Relaxed point defects in Pd2CaCdSn4O12 (Pmmm)

Each is one defect in a periodic cell, named by the atoms that it adds and removes. Nearby atoms may have rearranged, and its site needn't be the most stable one. Unless it was free, the lattice is the bulk crystal's, which may come from another functional.

One interstitial H atom (Ca4Cd4HO48Pd8Sn16, charge -1), loosely relaxed in r2SCAN+rVV10:
81
Lattice="-7.4067 0 6.4705 -7.4067 0 -6.4705 0 -10.3984 0" pbc="T T T"
Cd -7.381 -5.204 -6.358
O -7.441 -7.208 -4.854
H -6.287 -5.202 -4.853
O -7.44 -3.195 -4.852
O -9.64 -6.548 -3.264
Cd -7.381 -5.2 -3.349
O -9.639 -3.856 -3.261
O -8.927 -9.1 -3.198
O -5.899 -9.087 -3.212
O -5.101 -6.593 -3.217
O -5.098 -3.808 -3.213
O -8.925 -1.304 -3.195
O -5.898 -1.315 -3.21
Ca -11.115 -0.003 -3.22
Pd -7.406 -0.002 -3.215
Ca -3.705 -0.003 -3.225
O -11.101 -8.682 -1.63
O -3.694 -8.681 -1.609
Sn -12.953 -7.793 -1.619
Sn -9.252 -7.779 -1.632
Sn -5.546 -7.792 -1.622
Sn -1.845 -7.779 -1.608
O -7.399 -6.875 -1.645
O -7.397 -3.528 -1.643
Sn -12.953 -2.613 -1.616
Sn -9.252 -2.626 -1.629
Sn -5.545 -2.611 -1.619
Sn -1.845 -2.625 -1.605
O -11.1 -1.723 -1.628
O -3.693 -1.722 -1.607
O -13.306 -9.088 -0.026
O -8.877 -9.05 -0.005
O -5.939 -9.052 -0.001
O -1.52 -9.1 -0.041
O -12.506 -6.595 -0.024
O -9.623 -6.541 -0.004
O -5.17 -6.541 0.005
O -2.234 -6.549 0.024
Pd -11.09 -5.202 -0.003
Cd -7.402 -5.202 -0.025
Pd -3.696 -5.202 0.014
O -9.623 -3.864 0
O -5.169 -3.862 0.008
O -2.232 -3.856 0.027
O -12.509 -3.811 -0.02
O -8.876 -1.355 -0.003
O -5.938 -1.351 0.001
O -13.304 -1.316 -0.024
O -1.518 -1.305 -0.039
Ca -11.114 -0.003 -0.012
Pd -7.41 -0.003 -0.005
Ca -3.709 -0.002 -0.016
O -11.095 -8.708 1.617
O -3.733 -8.716 1.617
Sn -1.884 -7.866 1.616
Sn -12.949 -7.807 1.616
Sn -9.259 -7.792 1.616
Sn -5.567 -7.787 1.615
O -7.41 -6.881 1.616
O -7.409 -3.523 1.617
Sn -12.948 -2.596 1.619
Sn -9.259 -2.613 1.618
Sn -5.566 -2.617 1.618
Sn -1.884 -2.538 1.618
O -11.094 -1.696 1.617
O -3.733 -1.687 1.617
O -8.876 -9.05 3.237
O -5.94 -9.052 3.233
O -9.622 -6.54 3.234
O -5.171 -6.541 3.226
Pd -11.09 -5.202 3.24
Pd -3.697 -5.202 3.224
O -9.622 -3.864 3.237
O -5.171 -3.863 3.228
O -8.875 -1.355 3.239
O -5.939 -1.352 3.235
Pd -7.41 -0.003 3.235
Cd -7.403 -5.202 3.259
O -7.398 -6.876 4.877
O -7.398 -3.529 4.879
Pd -7.406 -0.003 6.445

One interstitial H atom (Ca8Cd8HO96Pd16Sn32, charge +1), relaxed in r2SCAN+rVV10:
161
Lattice="0 0 12.941 -7.4067 -10.3984 6.4705 7.4067 -10.3984 6.4705" pbc="T T T"
H 0 -0.001 1.617
O -2.226 -3.863 3.236
O 2.227 -3.862 3.236
Pd 0 -0.001 3.274
Sn -1.853 -7.784 4.852
Sn 1.853 -7.784 4.852
O 0 -6.888 4.855
O 0 -3.509 4.852
Sn -1.86 -2.63 4.863
Sn 1.86 -2.629 4.863
Pd 0 0 6.447
Pd 0 -10.399 6.473
O -5.935 -9.06 6.46
O -1.48 -9.055 6.472
O 1.48 -9.055 6.472
O 5.935 -9.06 6.46
O -2.236 -6.537 6.471
O 2.235 -6.537 6.471
Pd -3.705 -5.201 6.473
Cd 0 -5.203 6.474
Pd 3.704 -5.201 6.473
O -2.231 -3.869 6.479
O 2.231 -3.868 6.479
O -3.714 -12.115 8.088
O 3.714 -12.115 8.088
O -3.715 -8.683 8.088
O 3.714 -8.683 8.088
Sn -1.853 -7.785 8.087
Sn 1.853 -7.785 8.087
O 0 -6.89 8.088
O 0 -3.504 8.089
Sn -1.852 -2.611 8.089
Sn 1.851 -2.61 8.089
Cd 0 -15.594 9.702
O -2.236 -14.261 9.705
O 2.236 -14.26 9.705
O -5.936 -11.738 9.716
O -1.48 -11.742 9.704
O 1.48 -11.742 9.705
O 5.935 -11.737 9.716
Ca -3.677 -10.399 9.709
Pd 0 -10.399 9.703
Ca 3.677 -10.399 9.709
O -5.935 -9.061 9.716
O -1.48 -9.055 9.704
O 1.48 -9.055 9.704
O 5.935 -9.06 9.716
O -2.236 -6.538 9.703
O 2.235 -6.537 9.703
Pd -3.705 -5.201 9.703
Cd 0 -5.203 9.703
Pd 3.704 -5.201 9.703
O -2.23 -3.869 9.699
O 2.231 -3.868 9.699
Pd 0 -0.001 9.729
Sn -1.86 -18.168 11.313
Sn 1.86 -18.168 11.313
O 0 -17.288 11.324
O 0 -13.909 11.321
Sn -1.853 -13.013 11.324
Sn 1.853 -13.013 11.324
O -3.708 -12.121 11.319
O 3.708 -12.121 11.32
O -3.709 -8.676 11.319
O 3.708 -8.676 11.319
Sn -1.853 -7.784 11.322
Sn 1.853 -7.784 11.323
O 0 -6.888 11.32
O 0 -3.509 11.325
Sn -1.86 -2.629 11.315
Sn 1.86 -2.629 11.314
O -2.227 -16.935 12.94
O 2.226 -16.934 12.94
Cd 0 -15.592 12.94
O -2.233 -14.264 12.942
O 2.233 -14.263 12.942
O -5.933 -11.74 12.932
O -1.48 -11.743 12.94
O 1.48 -11.743 12.94
O 5.933 -11.74 12.932
Ca -3.694 -10.399 12.94
Pd 0 -10.399 12.94
Ca 3.693 -10.399 12.94
O -5.933 -9.058 12.932
O -1.48 -9.054 12.94
O 1.48 -9.054 12.94
O 5.933 -9.058 12.932
O -2.233 -6.535 12.94
O 2.233 -6.534 12.94
Pd -3.702 -5.198 12.944
Cd 0 -5.206 12.94
Pd 3.702 -5.198 12.944
O -2.226 -3.863 12.942
O 2.227 -3.863 12.942
Pd 0 0 12.901
Sn -1.861 -18.173 14.558
Sn 1.86 -18.173 14.558
O 0 -17.305 14.558
O 0 -13.91 14.559
Sn -1.855 -13.012 14.559
Sn 1.855 -13.012 14.559
O -3.709 -12.117 14.559
O 3.709 -12.117 14.559
O -3.709 -8.681 14.559
O 3.709 -8.681 14.559
Sn -1.855 -7.785 14.558
Sn 1.855 -7.785 14.558
O 0 -6.887 14.558
O 0 -3.493 14.559
Sn -1.861 -2.625 14.559
Sn 1.861 -2.625 14.559
O -2.227 -16.935 16.175
O 2.226 -16.934 16.175
Cd 0 -15.592 16.177
O -2.233 -14.264 16.178
O 2.233 -14.263 16.177
O -5.933 -11.74 16.185
O -1.48 -11.743 16.177
O 1.48 -11.743 16.178
O 5.932 -11.74 16.185
Ca -3.693 -10.399 16.178
Pd 0 -10.399 16.177
Ca 3.693 -10.399 16.178
O -5.933 -9.058 16.185
O -1.48 -9.054 16.177
O 1.48 -9.054 16.177
O 5.933 -9.058 16.185
O -2.233 -6.535 16.175
O 2.233 -6.534 16.175
Pd -3.702 -5.198 16.174
Cd 0 -5.206 16.177
Pd 3.702 -5.198 16.174
Sn -1.86 -18.168 17.803
Sn 1.86 -18.168 17.803
O 0 -17.289 17.792
O 0 -13.909 17.797
Sn -1.853 -13.013 17.795
Sn 1.853 -13.013 17.795
O -3.708 -12.121 17.798
O 3.708 -12.121 17.798
O -3.709 -8.676 17.797
O 3.708 -8.676 17.797
O -2.231 -16.929 19.418
O 2.23 -16.928 19.418
Cd 0 -15.594 19.415
O -2.236 -14.261 19.414
O 2.236 -14.26 19.414
O -5.935 -11.737 19.402
O -1.48 -11.742 19.413
O 1.48 -11.743 19.413
O 5.935 -11.737 19.402
Ca -3.677 -10.399 19.408
Ca 3.677 -10.399 19.408
Sn -1.852 -18.187 21.028
Sn 1.851 -18.187 21.028
O 0 -17.293 21.029
O 0 -13.907 21.029
Sn -1.853 -13.012 21.03
Sn 1.853 -13.012 21.03
O -2.231 -16.929 22.638
O 2.23 -16.929 22.638

One interstitial H atom (Ca4Cd4HO48Pd8Sn16, charge +1), loosely relaxed in HSE06:
81
Lattice="-7.4067 0 6.4705 -7.4067 0 -6.4705 0 -10.3984 0" pbc="T T T"
H -7.405 -10.39 -4.857
O -7.405 -6.891 -4.856
O -7.405 -3.486 -4.857
Pd -7.405 -10.387 -3.208
O -8.855 -9.041 -3.231
O -5.955 -9.041 -3.231
O -9.648 -6.537 -3.238
O -5.162 -6.537 -3.238
Cd -7.405 -5.188 -3.237
O -9.649 -3.838 -3.237
O -5.161 -3.838 -3.237
O -8.855 -1.335 -3.232
O -5.955 -1.334 -3.232
O -11.108 -8.664 -1.62
O -3.702 -8.664 -1.62
Sn -9.265 -7.76 -1.612
Sn -5.545 -7.76 -1.612
O -7.405 -6.876 -1.619
O -7.405 -3.501 -1.62
Sn -9.264 -2.616 -1.612
Sn -5.546 -2.615 -1.612
O -11.108 -1.713 -1.621
O -3.702 -1.713 -1.621
Ca -11.078 -10.387 -0.006
Pd -7.405 -10.387 -0.013
Ca -3.73 -10.387 -0.006
O -13.361 -9.041 -0.01
O -8.866 -9.036 -0.007
O -5.944 -9.036 -0.007
O -1.449 -9.041 -0.01
O -12.568 -6.537 -0.005
O -9.655 -6.532 0.003
O -5.155 -6.532 0.003
O -2.242 -6.537 -0.005
Pd -11.11 -5.187 -0.001
Cd -7.405 -5.189 0.002
Pd -3.7 -5.187 -0.001
O -12.568 -3.838 -0.004
O -9.655 -3.842 0.004
O -5.155 -3.842 0.004
O -2.242 -3.838 -0.004
O -13.362 -1.334 -0.012
O -8.865 -1.339 -0.009
O -5.945 -1.339 -0.009
O -1.448 -1.334 -0.012
O -11.114 -8.673 1.614
O -3.697 -8.673 1.614
Sn -12.948 -7.762 1.615
Sn -9.259 -7.773 1.614
Sn -5.551 -7.773 1.614
Sn -1.862 -7.762 1.615
O -7.405 -6.882 1.615
O -7.405 -3.494 1.614
Sn -12.948 -2.613 1.614
Sn -9.259 -2.602 1.614
Sn -5.551 -2.602 1.614
Sn -1.862 -2.613 1.614
O -11.113 -1.703 1.614
O -3.697 -1.704 1.614
Ca -11.08 -10.387 3.235
Pd -7.405 -10.386 3.24
Ca -3.731 -10.387 3.235
O -8.866 -9.036 3.238
O -5.944 -9.036 3.237
O -9.656 -6.533 3.225
O -5.155 -6.533 3.225
Pd -11.111 -5.188 3.228
Cd -7.405 -5.188 3.226
Pd -3.699 -5.188 3.228
O -9.654 -3.843 3.225
O -5.156 -3.843 3.225
O -8.865 -1.339 3.236
O -5.944 -1.339 3.236
Sn -9.265 -7.76 4.841
Sn -5.545 -7.76 4.841
O -7.405 -6.876 4.848
O -7.405 -3.5 4.847
Sn -9.265 -2.616 4.84
Sn -5.545 -2.616 4.84
Pd -7.405 -10.387 6.435
Cd -7.405 -5.188 6.466

One interstitial H atom (Ca4Cd4HO48Pd8Sn16, atomic moments summing to 1 μB), relaxed in HSE06:
81
Lattice="-7.4067 0 6.4705 -7.4067 0 -6.4705 0 -10.3984 0" pbc="T T T"
Cd -7.405 -5.189 -6.47
H -7.405 -10.39 -4.987
O -7.405 -6.889 -4.862
O -7.405 -3.489 -4.863
Cd -7.405 -5.189 -3.252
Pd -7.405 -10.387 -3.234
O -8.856 -9.034 -3.24
O -5.953 -9.034 -3.24
O -9.646 -6.533 -3.24
O -5.163 -6.533 -3.24
O -9.646 -3.843 -3.24
O -5.163 -3.843 -3.24
O -8.856 -1.343 -3.242
O -5.953 -1.342 -3.242
O -11.086 -8.66 -1.637
O -3.724 -8.66 -1.637
Sn -12.937 -7.751 -1.611
Sn -9.256 -7.768 -1.617
Sn -5.554 -7.768 -1.617
Sn -1.873 -7.751 -1.611
O -7.405 -6.873 -1.627
O -7.405 -3.505 -1.628
Sn -12.937 -2.625 -1.612
Sn -9.255 -2.608 -1.618
Sn -5.554 -2.608 -1.618
Sn -1.873 -2.625 -1.612
O -11.086 -1.717 -1.638
O -3.724 -1.717 -1.638
Ca -11.133 -10.388 -0.003
Pd -7.405 -10.387 -0.005
Ca -3.676 -10.388 -0.003
O -13.248 -8.994 -0.009
O -8.859 -9.033 -0.001
O -5.951 -9.033 -0.001
O -1.562 -8.994 -0.009
O -12.549 -6.504 0.002
O -9.63 -6.535 0.005
O -5.18 -6.535 0.005
O -2.26 -6.504 0.002
Pd -11.086 -5.188 0.004
Cd -7.405 -5.189 0.004
Pd -3.724 -5.188 0.003
O -12.55 -3.872 0.001
O -2.26 -3.872 0.001
O -9.63 -3.84 0.005
O -5.179 -3.84 0.005
O -13.247 -1.383 -0.011
O -1.562 -1.383 -0.011
O -8.858 -1.343 -0.003
O -5.952 -1.343 -0.003
O -11.089 -8.669 1.638
O -3.72 -8.669 1.638
Sn -12.938 -7.761 1.606
Sn -9.253 -7.778 1.624
Sn -5.557 -7.778 1.624
Sn -1.872 -7.761 1.606
O -7.405 -6.88 1.631
O -7.405 -3.497 1.629
Sn -12.938 -2.615 1.605
Sn -9.253 -2.598 1.623
Sn -5.557 -2.598 1.623
Sn -1.872 -2.615 1.605
O -11.089 -1.708 1.637
O -3.72 -1.708 1.637
Ca -11.09 -10.388 3.239
Ca -3.72 -10.388 3.239
O -9.652 -6.53 3.233
O -5.157 -6.53 3.233
Pd -11.111 -5.188 3.231
Cd -7.404 -5.188 3.247
Pd -3.698 -5.188 3.231
O -9.651 -3.846 3.233
O -5.158 -3.846 3.233
Pd -7.405 -10.387 3.274
O -8.86 -9.032 3.256
O -5.949 -9.032 3.256
O -8.861 -1.343 3.254
O -5.949 -1.343 3.254
O -7.405 -6.875 4.86
O -7.405 -3.502 4.859
Pd -7.405 -10.387 6.391

One interstitial H atom (Ca4Cd4HO48Pd8Sn16, charge -1), loosely relaxed in HSE06:
81
Lattice="-7.4067 0 6.4705 -7.4067 0 -6.4705 0 -10.3984 0" pbc="T T T"
Cd -7.391 -5.203 -6.369
O -7.442 -7.218 -4.853
H -6.295 -5.201 -4.853
O -7.441 -3.185 -4.852
O -9.655 -6.562 -3.26
Cd -7.391 -5.201 -3.338
O -9.654 -3.843 -3.257
O -8.912 -9.092 -3.196
O -5.914 -9.08 -3.209
O -5.084 -6.604 -3.22
O -5.082 -3.798 -3.217
O -8.912 -1.313 -3.195
O -5.913 -1.323 -3.208
Ca -11.112 -0.003 -3.217
Pd -7.406 -0.003 -3.203
Ca -3.711 -0.003 -3.229
O -11.102 -8.684 -1.629
O -3.695 -8.684 -1.609
Sn -12.951 -7.794 -1.615
Sn -9.256 -7.786 -1.628
Sn -5.545 -7.794 -1.623
Sn -1.849 -7.786 -1.61
O -7.4 -6.881 -1.64
O -7.399 -3.523 -1.638
Sn -12.951 -2.61 -1.613
Sn -9.255 -2.618 -1.627
Sn -5.544 -2.609 -1.622
Sn -1.849 -2.618 -1.608
O -11.102 -1.721 -1.627
O -3.695 -1.72 -1.608
O -13.32 -9.08 -0.029
O -1.505 -9.092 -0.043
O -8.861 -9.044 -0.001
O -5.951 -9.042 0.001
O -12.491 -6.604 -0.019
O -9.636 -6.552 -0.002
O -5.155 -6.552 0.003
O -2.249 -6.561 0.021
Pd -11.086 -5.202 -0.012
Cd -7.401 -5.202 -0.026
Pd -3.695 -5.202 0.011
O -9.635 -3.853 0
O -5.154 -3.851 0.005
O -12.492 -3.8 -0.017
O -2.248 -3.843 0.023
O -8.86 -1.361 -0.001
O -5.951 -1.362 0.002
O -13.319 -1.324 -0.029
O -1.505 -1.313 -0.041
Ca -11.118 -0.003 -0.009
Pd -7.407 -0.003 0.004
Ca -3.706 -0.002 -0.019
O -11.097 -8.703 1.616
O -3.729 -8.716 1.617
Sn -1.882 -7.869 1.616
Sn -12.953 -7.812 1.616
Sn -9.26 -7.795 1.616
Sn -5.56 -7.786 1.616
O -7.407 -6.883 1.617
O -7.407 -3.521 1.618
Sn -12.953 -2.591 1.617
Sn -9.259 -2.609 1.617
Sn -5.56 -2.618 1.618
Sn -1.881 -2.535 1.618
O -11.096 -1.701 1.617
O -3.728 -1.688 1.617
O -8.861 -9.043 3.234
O -5.952 -9.042 3.232
O -9.635 -6.552 3.234
O -5.156 -6.552 3.228
Pd -11.086 -5.202 3.24
Pd -3.696 -5.202 3.216
O -9.635 -3.853 3.236
O -5.155 -3.852 3.231
O -8.861 -1.361 3.235
O -5.951 -1.362 3.233
Pd -7.407 -0.003 3.236
Cd -7.402 -5.202 3.26
O -7.4 -6.881 4.872
O -7.4 -3.523 4.873
Pd -7.406 -0.003 6.443
